Relaxed structures: Fd-3m Bi2Ru2O7(111) on P63/mmc InSe(0001)

1 cell of Bi2Ru2O7(111) on 3 of InSe(0001), with [1-10] along [1-100]; the film is strained by −4.0% and −4.0% in the plane and +4.2% along its normal. The learned potential PET-MAD placed the film on the substrate, for up to three pairs of terminations. DFT then relaxed up to 6 Å on each side of the interface, with the rest of the substrate held and the rest of the film rigid, and the same atoms of each slab alone.

The interface (8 Bi, 18 In, 28 O, 8 Ru and 18 Se atoms), relaxed in r2SCAN+rVV10:
80
Lattice="0 6.9726 0 -6.0385 -3.4863 0 0 0 50.4" pbc="T T F"
Se -6.032 -1.156 7.319
Se -2.006 -1.156 7.319
Se -4.019 2.33 7.319
In -4.02 -2.317 8.588
In -6.033 1.17 8.588
In -2.007 1.17 8.588
In -4.026 -2.324 11.386
In -2.013 1.162 11.386
In 0 4.648 11.386
Se -2.013 -1.162 12.654
Se -4.026 2.324 12.654
Se 0 2.324 12.654
Se -4.026 -2.324 15.783
Se -2.013 1.162 15.783
Se 0 4.648 15.783
In -2.013 -1.162 17.05
In -4.026 2.324 17.05
In 0 2.324 17.05
In -2.013 -1.162 19.841
In -4.026 2.324 19.841
In 0 2.324 19.841
Se -4.026 -2.324 21.109
Se -2.013 1.162 21.109
Se 0 4.648 21.109
Se -2.013 -1.162 24.238
Se -4.026 2.324 24.238
Se 0 2.324 24.238
In -2.019 1.152 25.521
In -4.019 4.643 25.479
In -0.001 4.662 25.488
In -3.997 4.624 28.248
In -2.06 1.113 28.332
In -0.017 4.693 28.265
Se -6.026 -1.151 29.43
Se -4.04 2.339 29.596
Se -2.044 5.747 29.628
O -2.78 0.462 32.232
O -0.24 5.973 32.23
O -0.305 1.803 32.345
Bi -5.133 0.416 32.508
Ru -2.068 5.73 32.831
Ru -2.091 2.109 32.92
Ru -5.19 3.896 32.921
O -3.935 -1.634 33.241
O -1.502 3.921 33.205
O -3.977 2.423 33.354
O -5.182 0.389 34.615
O -1.924 -0.997 34.748
O -5.446 -3.048 34.815
O -1.933 1.887 34.81
Bi -4.127 -1.277 35.805
Ru -1.094 0.437 35.816
Bi -4.148 2.129 35.78
Bi -1.077 3.926 35.836
O -3.144 3.897 36.583
O -2.741 0.411 36.884
O -0.264 1.892 36.862
O -0.279 5.944 36.86
O -4.294 -1.006 38.334
O -4.289 1.865 38.329
O -0.753 3.916 38.307
Ru -3.101 0.425 38.837
Ru -0.092 2.187 38.848
Ru -0.091 5.644 38.848
Bi -3.141 3.912 38.911
O -5.506 -3.057 39.274
O -1.929 -1.009 39.315
O -1.932 1.868 39.315
O -5.909 -0.959 40.758
O -3.441 0.426 40.835
O -5.9 1.816 40.757
O -3.25 3.911 41.096
Ru -5.2 0.426 41.91
Bi -2.196 -1.243 42.001
Bi -2.192 2.091 41.995
Bi -5.243 3.908 42.035
O -4.274 -1.1 42.839
O -4.271 1.954 42.841
O -0.753 3.912 42.872
O -1.297 0.426 43.124

The strained slab of Fd-3m Bi2Ru2O7(111) alone (8 Bi, 28 O and 8 Ru atoms), relaxed in r2SCAN+rVV10:
44
Lattice="0 6.9726 0 -6.0385 -3.4863 0 0 0 25.6" pbc="T T F"
O -2.859 0.356 7.268
O -0.31 5.947 7.445
O -0.318 1.728 7.457
Bi -5.328 0.358 7.678
Ru -2.129 -1.225 8.085
Ru -2.133 1.938 8.084
Ru -5.199 3.84 8.121
O -1.646 3.842 8.073
O -4.009 -1.643 8.557
O -4.025 2.325 8.567
O -5.397 0.342 9.774
O -5.484 -3.135 10.028
O -1.985 -1.121 10.002
O -1.986 1.829 10.004
Bi -4.203 -1.345 10.949
Bi -4.206 2.045 10.938
Ru -1.147 0.352 11.043
Bi -1.134 3.837 11.198
O -3.27 3.833 11.778
O -2.771 0.342 12.125
O -0.322 1.798 12.095
O -0.325 5.881 12.097
O -0.811 3.839 13.54
O -4.352 -1.083 13.566
O -4.347 1.788 13.561
Ru -3.159 0.349 14.069
Ru -0.15 2.11 14.08
Bi -3.199 3.835 14.143
Ru -0.149 5.567 14.08
O -5.564 -3.134 14.506
O -1.987 -1.086 14.548
O -1.99 1.791 14.547
O -5.967 -1.036 15.991
O -5.958 1.739 15.99
O -3.499 0.349 16.067
O -3.308 3.834 16.328
Ru -5.258 0.35 17.143
Bi -2.25 2.014 17.227
Bi -2.254 5.653 17.233
Bi -5.301 3.831 17.268
O -4.332 -1.176 18.071
O -4.329 1.877 18.074
O -0.811 3.835 18.104
O -1.355 0.349 18.357

The interface (8 Bi, 18 In, 28 O, 8 Ru and 18 Se atoms), relaxed in r2SCAN+rVV10:
80
Lattice="0 6.9726 0 -6.0385 -3.4863 0 0 0 50.4" pbc="T T F"
Se -6.032 -1.156 7.268
Se -2.006 -1.156 7.268
Se -4.019 2.33 7.268
In -4.02 -2.317 8.538
In -6.033 1.17 8.538
In -2.007 1.17 8.538
In -4.026 -2.324 11.336
In -2.013 1.162 11.336
In 0 4.648 11.336
Se -2.013 -1.162 12.603
Se -4.026 2.324 12.603
Se 0 2.324 12.603
Se -4.026 -2.324 15.732
Se -2.013 1.162 15.732
Se 0 4.648 15.732
In -2.013 -1.162 17
In -4.026 2.324 17
In 0 2.324 17
In -2.013 -1.162 19.791
In -4.026 2.324 19.791
In 0 2.324 19.791
Se -4.026 -2.324 21.058
Se -2.013 1.162 21.058
Se 0 4.648 21.058
Se -2.013 -1.162 24.188
Se -4.026 2.324 24.188
Se 0 2.324 24.188
In -2.014 1.161 25.441
In -4.023 4.647 25.45
In 0 4.65 25.468
In -2.016 1.155 28.218
In -4.016 4.637 28.232
In -6.032 1.162 28.275
Se -6.031 -1.192 29.479
Se -2.026 -1.154 29.505
Se -4.004 2.328 29.507
O -3.896 4.485 32.193
O -0.603 5.834 32.326
O -4.016 0.911 32.392
O -0.699 2.932 32.375
Bi -5.834 -2.515 33.245
Bi -2.888 -0.828 33.27
Ru -5.859 0.938 33.322
Bi -2.895 2.716 33.28
O -1.867 0.974 34.19
O -4.979 -0.553 34.356
O -5.001 2.349 34.393
O -1.303 4.401 34.493
O -5.578 -2.56 35.81
O -2.987 -1.139 35.851
O -3.002 3.013 35.871
Bi -1.857 0.932 36.346
Ru -1.785 4.415 36.349
Ru -4.83 -0.841 36.367
Ru -4.835 2.687 36.359
O -4.263 0.923 36.768
O -0.649 2.93 36.969
O -0.656 5.903 36.961
O -4.661 -1.154 38.342
O -4.663 3.01 38.338
O -2.163 4.411 38.341
O -1.835 0.929 38.717
Bi -0.737 2.726 39.33
Bi -0.738 6.093 39.309
Ru -3.818 4.411 39.428
Bi -3.853 0.923 39.626
O -5.511 -2.562 40.482
O -2.947 -1.104 40.463
O -2.951 2.954 40.461
O -5.955 0.941 40.77
O -3.471 0.922 41.897
O -0.973 -0.457 42.325
O -0.96 2.327 42.284
Ru -5.673 -2.565 42.432
Ru -2.838 -0.881 42.4
Ru -2.839 2.727 42.395
Bi -5.927 0.919 42.859
O -4.571 -1.14 43.101
O -4.569 2.986 43.105
O -2.156 4.409 43.074

The strained slab of Fd-3m Bi2Ru2O7(111) alone (8 Bi, 28 O and 8 Ru atoms), relaxed in r2SCAN+rVV10:
44
Lattice="0 6.9726 0 -6.0385 -3.4863 0 0 0 24" pbc="T T F"
O -3.857 4.366 6.596
O -0.611 2.982 6.704
O -0.656 5.888 6.731
O -3.978 0.913 6.782
Bi -5.814 -2.602 7.601
Bi -2.869 -0.863 7.667
Ru -5.839 0.909 7.695
Bi -2.867 2.674 7.662
O -1.832 0.889 8.574
O -4.959 2.403 8.725
O -4.972 -0.522 8.755
O -1.257 4.415 8.881
O -5.557 -2.565 10.184
O -2.973 -1.161 10.249
O -2.962 2.989 10.218
Ru -4.81 -0.843 10.736
Bi -1.824 0.922 10.724
Ru -4.804 2.691 10.738
Ru -1.757 4.406 10.724
O -4.253 0.925 11.123
O -0.627 5.897 11.343
O -0.631 2.916 11.35
O -4.633 -1.158 12.718
O -4.636 3.006 12.714
O -2.136 4.407 12.717
O -1.807 0.925 13.093
Bi -0.71 2.722 13.706
Bi -0.71 6.089 13.685
Ru -3.79 4.407 13.805
Bi -3.826 0.919 14.002
O -2.919 -1.108 14.839
O -2.924 2.95 14.837
O -5.483 -2.565 14.858
O -5.927 0.937 15.147
O -3.444 0.918 16.273
O -0.945 -0.461 16.701
O -0.932 2.323 16.66
Ru -5.646 -2.569 16.809
Ru -2.811 -0.885 16.776
Ru -2.811 2.723 16.771
Bi -5.9 0.915 17.236
O -2.129 4.405 17.45
O -4.543 -1.144 17.477
O -4.542 2.982 17.481
